Relaxed structures from a DFT study of SiCl2 adsorbed on fluorinated monoclinic HfO2(-111), with 18.3 F per nm²

They can include metastable forms and reference structures, such as a clean host or a free molecule. Learned potentials proposed many of the starting structures, and made any amorphous part.

A slab (Cl2F48Hf36O48Si), relaxed in r2SCAN+rVV10 with the first 48 atoms held:
135
Lattice="11.8704 0 0 -4.9449 11.0328 0 0 0 32" pbc="T T F"
F 9.338 1.95 5.002
F 3.736 5.632 5
F -1.868 9.308 5
F 0.893 5.012 5.549
F 6.496 1.331 5.55
F 7.156 8.689 5.55
F 2.478 2.905 5.79
F 8.741 6.584 5.793
F 3.136 10.257 5.793
F -0.059 2.375 5.91
F 6.208 6.051 5.912
F 0.603 9.726 5.913
F 7.902 3.656 6.112
F 2.297 7.333 6.113
F -3.308 11.009 6.113
F 10.588 0.273 6.436
F 4.982 3.952 6.436
F -0.624 7.63 6.437
O 4.238 0.622 6.831
Hf 9.644 2.478 6.787
O -1.368 4.301 6.831
Hf 4.039 6.155 6.787
O 4.898 7.978 6.832
Hf -1.566 9.832 6.787
Hf 6.326 0.195 7.047
Hf 0.721 3.875 7.045
Hf 6.986 7.552 7.046
Hf 3.796 2.488 7.232
Hf -1.809 6.166 7.234
Hf 4.457 9.844 7.234
F 8.348 0.873 7.5
F 2.743 4.551 7.499
F -2.862 8.229 7.502
Hf 0.484 0.349 7.714
Hf 6.749 4.027 7.713
Hf 1.143 7.705 7.713
F 1.806 2.053 7.871
O 5.873 2.157 7.941
F 8.072 5.729 7.873
O 0.267 5.835 7.941
F 2.467 9.407 7.875
O 6.533 9.512 7.942
O -0.677 2.062 8.205
O 5.588 5.74 8.205
O -0.017 9.419 8.206
O 8.494 3.226 8.455
O 2.889 6.904 8.455
O -2.716 10.583 8.455
O 3.807 2.896 9.167
O -1.803 6.601 9.171
O 4.478 10.246 9.19
O 6.591 0.185 9.524
O 0.986 3.886 9.466
O 7.259 7.542 9.517
O 0.208 0.241 9.823
O 6.474 3.908 9.814
O 0.877 7.618 9.817
Hf 5.505 1.939 10.072
Hf -0.126 5.663 10.093
Hf 6.147 9.32 10.102
O -1.403 4.1 10.247
O 4.194 0.417 10.295
Hf -0.323 2.313 10.29
Hf 5.974 5.963 10.301
O 4.87 7.74 10.291
Hf 0.388 9.67 10.318
O 9.626 1.683 10.383
Hf 8.545 3.446 10.473
O 4.008 5.351 10.522
Hf 2.923 7.162 10.51
Hf -2.692 10.812 10.507
O -1.574 9.036 10.553
Hf 2.726 3.802 10.669
Hf -2.864 7.47 10.752
Hf 8.411 0.113 10.864
O 1.73 1.869 10.986
O 8.04 5.479 11.014
O 2.399 9.173 11.119
O 1.619 5.58 11.334
O 7.199 1.883 11.364
O -3.951 9.261 11.361
O 4.426 2.869 11.627
O -1.207 6.488 11.641
O 5.045 10.086 11.672
O -0.315 2.597 12.388
O 5.999 6.114 12.357
O 0.388 9.982 12.398
O 2.643 0.117 12.611
O 8.922 3.571 12.58
O 3.287 7.266 12.639
O 2.381 3.639 12.84
F 0.144 0.123 12.866
O 8.579 7.244 12.891
F 0.705 7.391 12.959
Hf 1.432 1.804 13.062
F 6.381 3.673 13.126
Hf 7.754 5.333 13.104
Hf 2.103 8.996 13.246
F 6.241 8.499 13.316
O 2.874 10.832 13.29
Hf 7.782 1.872 13.423
F 5.463 1.355 13.465
Hf 4.373 3.299 13.536
F -0.084 4.991 13.478
Hf 1.981 5.647 13.607
Hf -1.261 6.971 13.62
Hf 5.018 10.75 13.561
O -1.632 8.896 13.764
Hf -3.709 9.288 13.761
Hf -0.765 10.681 13.93
O 4.01 5.18 13.993
Hf 4.935 6.99 14.002
Hf -1.416 3.307 14.183
F -2.371 5.407 14.345
F 4.066 9.031 14.345
O 9.627 1.5 14.418
F 3.21 1.853 14.407
F 0.403 2.256 14.738
F 6.678 5.921 14.708
F 8.176 3.506 14.796
F 2.298 7.335 14.787
F 0.819 9.559 14.788
F 6.563 10.258 14.921
F -2.718 10.695 14.979
F 1.739 4.695 15.231
F -0.308 6.861 15.277
F 8.142 8.149 15.279
F 6.919 1.276 15.444
F 5.421 3.042 15.461
F 4.784 0.483 15.918
F 4.871 7.163 15.88
F -1.16 3.85 15.964
Si 5.666 1.763 16.56
Cl 4.053 2.409 17.689
Cl 7.019 1.616 18.057

A slab (Cl2F48Hf36O48Si), relaxed in r2SCAN+rVV10 with the first 48 atoms held:
135
Lattice="11.8704 0 0 -4.9449 11.0328 0 0 0 32" pbc="T T F"
F 9.338 1.95 5.002
F 3.736 5.632 5
F -1.868 9.308 5
F 0.893 5.012 5.549
F 6.496 1.331 5.55
F 7.156 8.689 5.55
F 2.478 2.905 5.79
F 8.741 6.584 5.793
F 3.136 10.257 5.793
F -0.059 2.375 5.91
F 6.208 6.051 5.912
F 0.603 9.726 5.913
F 7.902 3.656 6.112
F 2.297 7.333 6.113
F -3.308 11.009 6.113
F 10.588 0.273 6.436
F 4.982 3.952 6.436
F -0.624 7.63 6.437
O 4.238 0.622 6.831
Hf 9.644 2.478 6.787
O -1.368 4.301 6.831
Hf 4.039 6.155 6.787
O 4.898 7.978 6.832
Hf -1.566 9.832 6.787
Hf 6.326 0.195 7.047
Hf 0.721 3.875 7.045
Hf 6.986 7.552 7.046
Hf 3.796 2.488 7.232
Hf -1.809 6.166 7.234
Hf 4.457 9.844 7.234
F 8.348 0.873 7.5
F 2.743 4.551 7.499
F -2.862 8.229 7.502
Hf 0.484 0.349 7.714
Hf 6.749 4.027 7.713
Hf 1.143 7.705 7.713
F 1.806 2.053 7.871
O 5.873 2.157 7.941
F 8.072 5.729 7.873
O 0.267 5.835 7.941
F 2.467 9.407 7.875
O 6.533 9.512 7.942
O -0.677 2.062 8.205
O 5.588 5.74 8.205
O -0.017 9.419 8.206
O 8.494 3.226 8.455
O 2.889 6.904 8.455
O -2.716 10.583 8.455
O 3.818 2.897 9.183
O -1.798 6.582 9.177
O 4.47 10.28 9.171
O 6.601 0.187 9.507
O 0.981 3.867 9.525
O 7.267 7.567 9.493
O 0.22 0.262 9.819
O 6.472 3.921 9.82
O 0.869 7.589 9.815
Hf 5.488 1.962 10.094
Hf -0.117 5.626 10.097
Hf 6.15 9.339 10.099
O 4.862 7.781 10.232
O 4.208 0.387 10.274
Hf -0.273 2.319 10.31
O -1.422 4.088 10.289
Hf 5.951 6 10.289
Hf 0.373 9.644 10.296
O 4.028 5.365 10.38
Hf 8.513 3.453 10.499
Hf 2.942 7.127 10.467
O -1.587 9.032 10.543
Hf -2.679 10.844 10.512
O 9.637 1.679 10.554
Hf 8.354 0.112 10.745
Hf -2.847 7.47 10.714
Hf 2.808 3.797 10.842
O 8.002 5.542 10.989
O 2.435 9.161 11.008
O 1.735 1.828 11.116
O 7.253 1.9 11.349
O 1.602 5.562 11.355
O -3.975 9.266 11.353
O 5.057 10.154 11.645
O 4.372 2.72 11.658
O -1.177 6.489 11.675
O -0.267 2.663 12.387
O 5.957 6.312 12.383
O 0.405 9.834 12.35
O 8.848 3.745 12.619
O 3.325 7.26 12.579
O -2.32 10.986 12.642
F 6.386 3.828 12.826
O -3.23 7.324 12.883
O 2.981 10.935 12.883
F 0.029 0.062 12.96
Hf 7.7 5.502 13.049
F 0.796 7.367 13.085
Hf 2.145 9.025 13.091
Hf 1.436 1.662 13.24
F 5.592 1.186 13.318
O 2.235 3.485 13.304
Hf 2.199 5.549 13.395
Hf 4.383 3.382 13.545
F 6.175 8.695 13.515
F -0.01 4.997 13.606
Hf -3.617 9.349 13.599
Hf 4.995 10.653 13.628
O 9.612 1.554 13.731
Hf 7.535 1.959 13.729
Hf -1.19 7.012 13.652
Hf -1.436 3.367 13.899
O -1.611 8.919 13.958
Hf -0.657 10.696 13.995
Hf 4.849 6.99 14.178
F -2.368 5.444 14.345
F 3.417 1.69 14.363
O 4.047 5.167 14.389
F 3.871 9.08 14.354
F 6.678 5.943 14.735
F 1.079 9.621 14.699
F 1.593 0.04 14.781
F 0.163 2.311 14.8
F 2.584 7.113 14.811
F 5.95 2.939 14.906
F 8.546 3.303 15.017
F 7.524 0.81 15.251
F 8.015 8.434 15.251
F 5.907 10.591 15.312
F -0.372 6.811 15.392
F 1.547 4.736 15.775
F -0.741 10.849 15.88
F 5.099 7.515 15.971
F -0.893 4.171 16.096
Si 0.484 4.402 16.915
Cl 1.007 2.682 17.765
Cl 0.276 5.881 18.209

A slab (Cl2F48Hf36O48Si), relaxed in r2SCAN+rVV10 with the first 48 atoms held:
135
Lattice="11.8704 0 0 -4.9449 11.0328 0 0 0 32" pbc="T T F"
F 9.338 1.95 5.002
F 3.736 5.632 5
F -1.868 9.308 5
F 0.893 5.012 5.549
F 6.496 1.331 5.55
F 7.156 8.689 5.55
F 2.478 2.905 5.79
F 8.741 6.584 5.793
F 3.136 10.257 5.793
F -0.059 2.375 5.91
F 6.208 6.051 5.912
F 0.603 9.726 5.913
F 7.902 3.656 6.112
F 2.297 7.333 6.113
F -3.308 11.009 6.113
F 10.588 0.273 6.436
F 4.982 3.952 6.436
F -0.624 7.63 6.437
O 4.238 0.622 6.831
Hf 9.644 2.478 6.787
O -1.368 4.301 6.831
Hf 4.039 6.155 6.787
O 4.898 7.978 6.832
Hf -1.566 9.832 6.787
Hf 6.326 0.195 7.047
Hf 0.721 3.875 7.045
Hf 6.986 7.552 7.046
Hf 3.796 2.488 7.232
Hf -1.809 6.166 7.234
Hf 4.457 9.844 7.234
F 8.348 0.873 7.5
F 2.743 4.551 7.499
F -2.862 8.229 7.502
Hf 0.484 0.349 7.714
Hf 6.749 4.027 7.713
Hf 1.143 7.705 7.713
F 1.806 2.053 7.871
O 5.873 2.157 7.941
F 8.072 5.729 7.873
O 0.267 5.835 7.941
F 2.467 9.407 7.875
O 6.533 9.512 7.942
O -0.677 2.062 8.205
O 5.588 5.74 8.205
O -0.017 9.419 8.206
O 8.494 3.226 8.455
O 2.889 6.904 8.455
O -2.716 10.583 8.455
O 3.805 2.896 9.184
O -1.79 6.588 9.166
O 4.467 10.264 9.187
O 6.62 0.218 9.522
O 0.995 3.878 9.492
O 7.252 7.555 9.491
O 0.207 0.251 9.817
O 6.482 3.917 9.814
O 0.879 7.611 9.823
Hf 5.474 1.98 10.118
Hf -0.093 5.651 10.094
Hf 6.149 9.342 10.143
O 4.21 0.418 10.254
Hf -0.286 2.309 10.288
O -1.399 4.102 10.292
Hf 5.962 5.985 10.275
O 4.872 7.772 10.291
Hf 0.39 9.681 10.321
O 9.617 1.694 10.489
Hf 8.542 3.474 10.472
O 4.004 5.356 10.48
Hf 2.92 7.142 10.512
O -1.555 9.039 10.546
Hf -2.676 10.819 10.511
Hf -2.857 7.491 10.702
Hf 8.392 0.098 10.753
Hf 2.758 3.797 10.752
O 1.75 1.844 10.995
O 8.033 5.518 10.976
O 2.439 9.21 11.027
O -3.939 9.253 11.316
O 7.244 1.907 11.391
O 1.627 5.571 11.355
O -1.188 6.526 11.627
O 4.47 2.888 11.691
O 5.073 10.231 11.701
O -0.286 2.528 12.342
O 5.931 6.086 12.323
O 0.46 9.996 12.365
O 2.693 0.089 12.581
O 8.788 3.639 12.629
O 3.277 7.345 12.568
O -3.252 7.26 12.833
F 0.2 0.013 12.874
O 2.326 3.6 12.867
F 0.763 7.447 12.92
Hf 7.694 5.442 13.045
O 3.037 10.989 13.005
Hf 1.479 1.716 13.082
Hf 2.176 9.066 13.128
F 6.407 3.693 13.313
F -0.168 4.87 13.278
F 6.266 8.397 13.254
F 5.492 1.321 13.542
Hf 7.662 1.921 13.477
Hf -1.217 6.912 13.572
Hf 4.341 3.324 13.722
Hf 1.858 5.613 13.722
Hf 5.152 10.886 13.719
Hf -3.696 9.194 13.771
O -1.563 8.817 13.874
Hf 10.422 3.187 13.991
O 3.908 5.235 13.968
Hf 4.838 7.025 14.009
Hf -0.751 10.661 14.031
F 4.053 9.118 14.202
F -2.421 5.41 14.346
F 3.128 1.813 14.425
F 0.082 1.784 14.625
F 6.622 5.94 14.675
F 1.034 9.561 14.708
F 2.525 7.256 14.795
F 6.594 10.045 14.937
F -2.867 10.697 14.875
F 8.487 3.066 14.959
F 0.117 6.507 15.002
F 1.709 4.425 15.203
F 8.201 8.019 15.264
F 5.164 3.174 15.439
O 9.373 0.429 15.494
F 7.006 1.088 15.514
F -0.998 3.729 15.748
F 4.442 0.084 15.854
F 4.966 7.386 15.857
Si 8.194 0.573 16.55
Cl 2.644 9.877 17.341
Cl 8.446 1.983 17.934

A slab (Cl2F48Hf36O48Si), relaxed in r2SCAN+rVV10 with the first 48 atoms held:
135
Lattice="11.8704 0 0 -4.9449 11.0328 0 0 0 32" pbc="T T F"
F 9.338 1.95 5.002
F 3.736 5.632 5
F -1.868 9.308 5
F 0.893 5.012 5.549
F 6.496 1.331 5.55
F 7.156 8.689 5.55
F 2.478 2.905 5.79
F 8.741 6.584 5.793
F 3.136 10.257 5.793
F -0.059 2.375 5.91
F 6.208 6.051 5.912
F 0.603 9.726 5.913
F 7.902 3.656 6.112
F 2.297 7.333 6.113
F -3.308 11.009 6.113
F 10.588 0.273 6.436
F 4.982 3.952 6.436
F -0.624 7.63 6.437
O 4.238 0.622 6.831
Hf 9.644 2.478 6.787
O -1.368 4.301 6.831
Hf 4.039 6.155 6.787
O 4.898 7.978 6.832
Hf -1.566 9.832 6.787
Hf 6.326 0.195 7.047
Hf 0.721 3.875 7.045
Hf 6.986 7.552 7.046
Hf 3.796 2.488 7.232
Hf -1.809 6.166 7.234
Hf 4.457 9.844 7.234
F 8.348 0.873 7.5
F 2.743 4.551 7.499
F -2.862 8.229 7.502
Hf 0.484 0.349 7.714
Hf 6.749 4.027 7.713
Hf 1.143 7.705 7.713
F 1.806 2.053 7.871
O 5.873 2.157 7.941
F 8.072 5.729 7.873
O 0.267 5.835 7.941
F 2.467 9.407 7.875
O 6.533 9.512 7.942
O -0.677 2.062 8.205
O 5.588 5.74 8.205
O -0.017 9.419 8.206
O 8.494 3.226 8.455
O 2.889 6.904 8.455
O -2.716 10.583 8.455
O 3.803 2.892 9.172
O -1.81 6.578 9.184
O 4.481 10.238 9.19
O 6.609 0.193 9.491
O 0.98 3.882 9.477
O 7.263 7.577 9.548
O 0.215 0.248 9.822
O 6.474 3.924 9.808
O 0.867 7.6 9.811
Hf 5.501 1.957 10.078
Hf -0.128 5.667 10.119
Hf 6.148 9.355 10.184
O 4.22 0.41 10.266
Hf -0.303 2.31 10.282
O -1.397 4.096 10.336
Hf 5.973 5.994 10.296
O 4.866 7.778 10.32
Hf 0.376 9.655 10.291
O 9.621 1.694 10.452
Hf 8.527 3.466 10.482
O 4.01 5.347 10.497
Hf 2.922 7.133 10.494
O -1.589 9.044 10.493
Hf -2.676 10.821 10.519
Hf 8.388 0.115 10.729
Hf 2.737 3.797 10.704
Hf -2.843 7.493 10.764
O 1.721 1.874 11.003
O 8.04 5.509 10.985
O 2.438 9.171 10.986
O 7.252 1.906 11.318
O 1.612 5.572 11.341
O -3.942 9.288 11.407
O 4.438 2.846 11.634
O -1.152 6.564 11.683
O 5.11 10.3 11.74
O 5.948 6.135 12.333
O 0.364 9.771 12.342
O -0.347 2.467 12.383
O 2.725 0.143 12.563
O 8.811 3.611 12.634
O 3.226 7.277 12.601
O 2.402 3.618 12.849
O 2.941 10.96 12.782
F 6.418 3.712 12.915
O 8.591 7.243 12.895
Hf 7.709 5.42 13.048
F 0.132 0.106 13.076
Hf 1.502 1.738 13.091
Hf 2.142 9.064 13.071
F 6.189 8.387 13.25
F 5.502 1.13 13.286
F 0.784 7.338 13.293
Hf 7.589 1.911 13.524
F -0.121 4.961 13.487
Hf 4.487 3.233 13.58
Hf 2.018 5.565 13.64
Hf -1.275 6.929 13.715
Hf -3.827 9.215 13.827
Hf 4.944 10.934 13.764
O -1.703 8.861 13.914
Hf 10.408 3.103 13.975
O 4.06 5.1 14.004
Hf -0.779 10.619 13.997
Hf 4.844 6.988 14.069
F 3.949 9.144 14.238
F 3.269 1.837 14.412
F 9.445 5.311 14.377
F 0.648 2.673 14.647
F 6.606 5.789 14.69
F 1.078 9.642 14.683
F -3.034 10.829 14.822
F 2.775 7.08 14.894
F 8.182 0.548 14.993
F 5.903 2.735 14.969
F 8.513 3.068 14.976
F 6.36 9.968 14.991
O 10.581 1.351 15.15
F 1.684 4.821 15.34
F 8.08 8.034 15.311
F -0.478 6.78 15.444
F 4.366 0.048 15.826
F 5.179 7.483 15.855
F -1.107 3.448 16.325
Si 10.827 1.851 16.675
Cl 0.719 1.39 17.479
Cl 9.32 1.414 17.904

A slab (Cl2F48Hf36O48Si), relaxed in r2SCAN+rVV10 with the first 48 atoms held:
135
Lattice="11.8704 0 0 -4.9449 11.0328 0 0 0 32" pbc="T T F"
F 9.338 1.95 5.002
F 3.736 5.632 5
F -1.868 9.308 5
F 0.893 5.012 5.549
F 6.496 1.331 5.55
F 7.156 8.689 5.55
F 2.478 2.905 5.79
F 8.741 6.584 5.793
F 3.136 10.257 5.793
F -0.059 2.375 5.91
F 6.208 6.051 5.912
F 0.603 9.726 5.913
F 7.902 3.656 6.112
F 2.297 7.333 6.113
F -3.308 11.009 6.113
F 10.588 0.273 6.436
F 4.982 3.952 6.436
F -0.624 7.63 6.437
O 4.238 0.622 6.831
Hf 9.644 2.478 6.787
O -1.368 4.301 6.831
Hf 4.039 6.155 6.787
O 4.898 7.978 6.832
Hf -1.566 9.832 6.787
Hf 6.326 0.195 7.047
Hf 0.721 3.875 7.045
Hf 6.986 7.552 7.046
Hf 3.796 2.488 7.232
Hf -1.809 6.166 7.234
Hf 4.457 9.844 7.234
F 8.348 0.873 7.5
F 2.743 4.551 7.499
F -2.862 8.229 7.502
Hf 0.484 0.349 7.714
Hf 6.749 4.027 7.713
Hf 1.143 7.705 7.713
F 1.806 2.053 7.871
O 5.873 2.157 7.941
F 8.072 5.729 7.873
O 0.267 5.835 7.941
F 2.467 9.407 7.875
O 6.533 9.512 7.942
O -0.677 2.062 8.205
O 5.588 5.74 8.205
O -0.017 9.419 8.206
O 8.494 3.226 8.455
O 2.889 6.904 8.455
O -2.716 10.583 8.455
O 3.811 2.907 9.173
O -1.794 6.596 9.17
O 4.471 10.268 9.175
O 6.605 0.202 9.488
O 0.999 3.878 9.476
O 7.258 7.561 9.476
O 0.211 0.253 9.815
O 6.477 3.925 9.815
O 0.869 7.605 9.814
Hf 5.507 1.972 10.091
Hf -0.104 5.65 10.088
Hf 6.163 9.326 10.089
O -1.395 4.096 10.244
O 4.213 0.42 10.274
Hf -0.294 2.312 10.29
Hf 5.971 5.988 10.295
O 4.87 7.774 10.274
Hf 0.368 9.664 10.3
O 9.633 1.684 10.534
Hf 8.532 3.472 10.51
O 4.023 5.359 10.529
Hf 2.922 7.144 10.512
O -1.58 9.041 10.534
Hf -2.681 10.826 10.515
Hf 8.344 0.128 10.726
Hf 2.737 3.808 10.716
Hf -2.869 7.489 10.713
O 1.754 1.853 10.996
O 8.017 5.535 10.976
O 2.42 9.197 10.991
O 7.254 1.903 11.343
O 1.635 5.575 11.33
O -3.968 9.263 11.33
O 4.441 2.872 11.641
O -1.18 6.537 11.639
O 5.089 10.21 11.648
O -0.265 2.579 12.351
O 5.993 6.213 12.351
O 0.389 9.888 12.355
O 2.654 0.059 12.606
O 8.975 3.788 12.582
O 3.303 7.381 12.61
F 0.164 0.067 12.938
O 2.371 3.621 12.856
F 6.467 3.713 12.949
O -3.245 7.302 12.85
F 0.823 7.389 12.937
O 3.007 10.947 12.859
Hf 1.493 1.761 13.09
Hf 7.759 5.445 13.078
Hf 2.142 9.091 13.092
F 5.486 1.201 13.3
F -0.117 4.894 13.326
F 6.153 8.552 13.301
Hf 4.459 3.28 13.577
Hf -1.169 6.955 13.581
Hf 5.103 10.621 13.581
O 9.599 1.475 13.823
Hf 7.505 1.855 13.777
Hf 1.916 5.572 13.763
Hf -3.702 9.248 13.78
Hf -1.424 3.282 13.997
O 4.006 5.14 13.983
Hf 4.855 6.966 14.041
O -1.612 8.823 13.974
Hf -0.756 10.643 14.034
F 3.248 1.84 14.381
F -2.372 5.517 14.397
F 3.91 9.163 14.377
F 0.317 2.15 14.687
F 6.604 5.786 14.688
F 0.984 9.456 14.694
F 8.382 3.339 14.885
F 2.709 7.056 14.912
F -2.892 10.747 14.905
F 5.807 2.831 15.004
F 0.167 6.548 15.017
F 6.468 10.181 14.991
F 7.362 0.695 15.248
F 1.751 4.428 15.258
F 8.021 8.082 15.255
F 4.523 0.166 15.803
F -0.98 3.998 15.803
F 5.182 7.502 15.816
Cl 10.04 1.443 16.975
Si -1.147 3.366 17.74
Cl 8.874 4.359 17.924
